Relaxed crystal structures

YRh3B2 (P6/mmm), relaxed in PBEsol:
{"group": "P6/mmm", "cell": {"a": 5.351, "c": 3.112}, "sites": [["Y", "1a", 0, 0, 0], ["B", "2c", "1/3", "2/3", 0], ["Rh", "3g", 0.5, 0, 0.5]]}

YRh3B2 (P6/mmm), relaxed in r2SCAN:
{"group": "P6/mmm", "cell": {"a": 5.388, "c": 3.125}, "sites": [["Y", "1a", 0, 0, 0], ["B", "2c", "1/3", "2/3", 0], ["Rh", "3g", 0.5, 0, 0.5]]}

YThRh6H2 (Fm-3m), relaxed in r2SCAN:
{"group": "Fm-3m", "cell": {"a": 8.198}, "sites": [["Y", "4a", 0, 0, 0], ["Th", "4b", 0.5, 0.5, 0.5], ["Rh", "24d", 0, 0.25, 0.25], ["H", "8c", 0.25, 0.25, 0.25]]}

Y2ThRh9H3 (P-3m1), relaxed in r2SCAN:
{"group": "P-3m1", "cell": {"a": 5.779, "c": 7.065}, "sites": [["Th", "1a", 0, 0, 0], ["Y", "2d", "1/3", "2/3", 0.3332], ["Rh", "3e", 0.5, 0, 0], ["Rh", "6i", 0.8329, 0.1671, 0.3345], ["H", "1b", 0, 0, 0.5], ["H", "2d", "1/3", "2/3", 0.8125]]}

LiYRh4 (F-43m), relaxed in r2SCAN:
{"group": "F-43m", "cell": {"a": 7.342}, "sites": [["Y", "4a", 0, 0, 0], ["Li", "4c", 0.25, 0.25, 0.25], ["Rh", "16e", 0.6246, 0.6246, 0.6246]]}

LiYRh3Ir (R3m), relaxed in r2SCAN:
{"group": "R3m", "cell": {"a": 5.222, "c": 12.651}, "sites": [["Y", "3a", 0, 0, 0], ["Li", "3a", 0, 0, 0.2523], ["Ir", "3a", 0, 0, 0.6263], ["Rh", "9b", 0.499, 0.501, 0.1261]]}

LiYRh4 (F-43m), relaxed in PBEsol:
{"group": "F-43m", "cell": {"a": 7.297}, "sites": [["Y", "4a", 0, 0, 0], ["Li", "4c", 0.25, 0.25, 0.25], ["Rh", "16e", 0.6246, 0.6246, 0.6246]]}

YMgRh4 (F-43m), relaxed in r2SCAN:
{"group": "F-43m", "cell": {"a": 7.379}, "sites": [["Y", "4a", 0, 0, 0], ["Mg", "4c", 0.25, 0.25, 0.25], ["Rh", "16e", 0.6245, 0.6245, 0.6245]]}

YRh5 (P6/mmm), relaxed in PBEsol:
{"group": "P6/mmm", "cell": {"a": 5.15, "c": 4.268}, "sites": [["Y", "1a", 0, 0, 0], ["Rh", "2c", "1/3", "2/3", 0], ["Rh", "3g", 0.5, 0, 0.5]]}

LiYRh4H (F-43m), relaxed in PBEsol:
{"group": "F-43m", "cell": {"a": 7.471}, "sites": [["Y", "4a", 0, 0, 0], ["Li", "4c", 0.25, 0.25, 0.25], ["Rh", "16e", 0.62, 0.62, 0.62], ["H", "4d", 0.75, 0.75, 0.75]]}

YScRu2Rh2 (Imm2), relaxed in r2SCAN:
{"group": "Imm2", "cell": {"a": 5.321, "b": 4.95, "c": 7.727}, "sites": [["Y", "2a", 0, 0, 0], ["Sc", "2b", 0, 0.5, 0.2615], ["Rh", "4c", 0.2455, 0, 0.3707], ["Ru", "4d", 0, 0.2463, 0.6268]]}

LiY2MgRh8 (P-4m2), relaxed in r2SCAN:
{"group": "P-4m2", "cell": {"a": 5.203, "c": 7.366}, "sites": [["Li", "1a", 0, 0, 0], ["Mg", "1c", 0.5, 0.5, 0.5], ["Y", "2g", 0, 0.5, 0.2408], ["Rh", "4j", 0.2518, 0, 0.3767], ["Rh", "4k", 0.2505, 0.5, 0.8716]]}

LiYRh4 (P63mc), relaxed in r2SCAN:
{"group": "P6_3mc", "cell": {"a": 5.169, "c": 8.51}, "sites": [["Y", "2b", "1/3", "2/3", 0.0625], ["Li", "2b", "1/3", "2/3", 0.4247], ["Rh", "2a", 0, 0, -0.0124], ["Rh", "6c", 0.8298, 0.1702, 0.2427]]}

YMgRh4 (P63mc), relaxed in PBEsol:
{"group": "P6_3mc", "cell": {"a": 5.183, "c": 8.459}, "sites": [["Y", "2b", "1/3", "2/3", 0.0625], ["Mg", "2b", "1/3", "2/3", 0.4303], ["Rh", "2a", 0, 0, -0.0108], ["Rh", "6c", 0.8298, 0.1702, 0.2435]]}

LiYRuRh3 (P63mc), relaxed in r2SCAN:
{"group": "P6_3mc", "cell": {"a": 5.238, "c": 8.272}, "sites": [["Y", "2b", "1/3", "2/3", 0.0625], ["Li", "2b", "1/3", "2/3", 0.4293], ["Ru", "2a", 0, 0, -0.0143], ["Rh", "6c", 0.8288, 0.1712, 0.2405]]}

LiYRh4 (R-3m), relaxed in r2SCAN:
{"group": "R-3m", "cell": {"a": 5.166, "c": 25.739}, "sites": [["Y", "6c", 0, 0, 0.0669], ["Li", "6c", 0, 0, 0.447], ["Rh", "6c", 0, 0, 0.2495], ["Rh", "9e", 0.5, 0, 0], ["Rh", "9d", 0.5, 0, 0.5]]}
